Relaxed structures: CaRuPb2O6

A uniaxial stress strained CaRuPb2O6 along [1-100]. Positive strain is tensile. Indices refer to the conventional cell of the ordered crystal (R-3). The atoms and the rest of the lattice relaxed, so that the only stress is the imposed one.

CaRuPb2O6 (R-3), spin-polarized, relaxed in r2SCAN:
{"group": "R-3", "cell": {"a": 5.936, "c": 13.544}, "sites": [["Ca", "3a", 0, 0, 0], ["O", "18f", 0.0493, 0.6125, 0.2513], ["Pb", "6c", 0, 0, 0.2648], ["Ru", "3b", 0, 0, 0.5]]}

CaRuPb2O6 (R-3), spin-polarized, relaxed in PBEsol:
{"group": "R-3", "cell": {"a": 5.894, "c": 13.491}, "sites": [["Ca", "3a", 0, 0, 0], ["O", "18f", 0.0477, 0.612, 0.2507], ["Pb", "6c", 0, 0, 0.264], ["Ru", "3b", 0, 0, 0.5]]}

CaRuPb2O6 (R-3), +1.5% uniaxial strain along [1-100], spin-polarized, relaxed in r2SCAN:
{"group": "P-1", "cell": {"a": 5.643, "b": 5.652, "c": 5.702, "alpha": 63.73, "beta": 63.76, "gamma": 62.92}, "sites": [["Ca", "1a", 0, 0, 0], ["O", "2i", 0.1864, 0.3604, 0.6925], ["O", "2i", 0.2956, 0.8165, 0.6384], ["O", "2i", 0.3617, 0.6978, 0.1878], ["Pb", "2i", 0.2631, 0.2636, 0.2685], ["Ru", "1h", 0.5, 0.5, 0.5]]}

CaRuPb2O6 (R-3), +1.5% uniaxial strain along [1-100], spin-polarized, relaxed in PBEsol:
{"group": "P-1", "cell": {"a": 5.611, "b": 5.625, "c": 5.673, "alpha": 63.59, "beta": 63.64, "gamma": 62.8}, "sites": [["Ca", "1a", 0, 0, 0], ["O", "2i", 0.1858, 0.3603, 0.6941], ["O", "2i", 0.2931, 0.817, 0.6386], ["O", "2i", 0.3624, 0.7002, 0.1867], ["Pb", "2i", 0.2628, 0.2622, 0.2676], ["Ru", "1h", 0.5, 0.5, 0.5]]}

CaRuPb2O6 (R-3), +3% uniaxial strain along [1-100], spin-polarized, relaxed in r2SCAN:
{"group": "P-1", "cell": {"a": 5.622, "b": 5.639, "c": 5.74, "alpha": 64.26, "beta": 64.3, "gamma": 62.62}, "sites": [["Ca", "1a", 0, 0, 0], ["O", "2i", 0.1875, 0.3593, 0.6869], ["O", "2i", 0.2905, 0.8184, 0.6381], ["O", "2i", 0.3613, 0.6963, 0.1909], ["Pb", "2i", 0.2609, 0.262, 0.2728], ["Ru", "1h", 0.5, 0.5, 0.5]]}

CaRuPb2O6 (R-3), +3% uniaxial strain along [1-100], spin-polarized, relaxed in PBEsol:
{"group": "P-1", "cell": {"a": 5.586, "b": 5.615, "c": 5.709, "alpha": 64.12, "beta": 64.21, "gamma": 62.52}, "sites": [["Ca", "1a", 0, 0, 0], ["O", "2i", 0.187, 0.3589, 0.6881], ["O", "2i", 0.2876, 0.8187, 0.6385], ["O", "2i", 0.3626, 0.6984, 0.1895], ["Pb", "2i", 0.261, 0.2603, 0.2717], ["Ru", "1h", 0.5, 0.5, 0.5]]}

CaRuPb2O6 (R-3), +4.5% uniaxial strain along [1-100], spin-polarized, relaxed in r2SCAN:
{"group": "P-1", "cell": {"a": 5.604, "b": 5.63, "c": 5.782, "alpha": 64.74, "beta": 64.81, "gamma": 62.28}, "sites": [["Ca", "1a", 0, 0, 0], ["O", "2i", 0.1891, 0.3577, 0.682], ["O", "2i", 0.2851, 0.82, 0.6381], ["O", "2i", 0.36, 0.6948, 0.195], ["Pb", "2i", 0.2578, 0.26, 0.2781], ["Ru", "1h", 0.5, 0.5, 0.5]]}

CaRuPb2O6 (R-3), +4.5% uniaxial strain along [1-100], spin-polarized, relaxed in PBEsol:
{"group": "P-1", "cell": {"a": 5.562, "b": 5.611, "c": 5.753, "alpha": 64.59, "beta": 64.69, "gamma": 62.14}, "sites": [["Ca", "1a", 0, 0, 0], ["O", "2i", 0.1889, 0.3564, 0.6827], ["O", "2i", 0.2799, 0.82, 0.6388], ["O", "2i", 0.362, 0.6963, 0.1933], ["Pb", "2i", 0.2572, 0.2579, 0.2772], ["Ru", "1h", 0.5, 0.5, 0.5]]}

CaRuPb2O6 (R-3), +4.5% uniaxial strain along [1-100], other dimensions held, spin-polarized, relaxed in r2SCAN:
{"group": "P-1", "cell": {"a": 5.692, "b": 5.692, "c": 5.763, "alpha": 64.79, "beta": 64.79, "gamma": 62.86}, "sites": [["Ca", "1a", 0, 0, 0], ["O", "2i", 0.1834, 0.7018, 0.362], ["O", "2i", 0.307, 0.6415, 0.805], ["O", "2i", 0.3612, 0.1899, 0.6854], ["Pb", "2i", 0.2646, 0.2641, 0.2767], ["Ru", "1h", 0.5, 0.5, 0.5]]}

CaRuPb2O6 (R-3), +4.5% uniaxial strain along [1-100], other dimensions held, spin-polarized, relaxed in PBEsol:
{"group": "P-1", "cell": {"a": 5.663, "b": 5.663, "c": 5.734, "alpha": 64.65, "beta": 64.65, "gamma": 62.72}, "sites": [["Ca", "1a", 0, 0, 0], ["O", "2i", 0.1825, 0.7044, 0.362], ["O", "2i", 0.3046, 0.64, 0.8067], ["O", "2i", 0.3615, 0.1894, 0.687], ["Pb", "2i", 0.2629, 0.2646, 0.2752], ["Ru", "1h", 0.5, 0.5, 0.5]]}
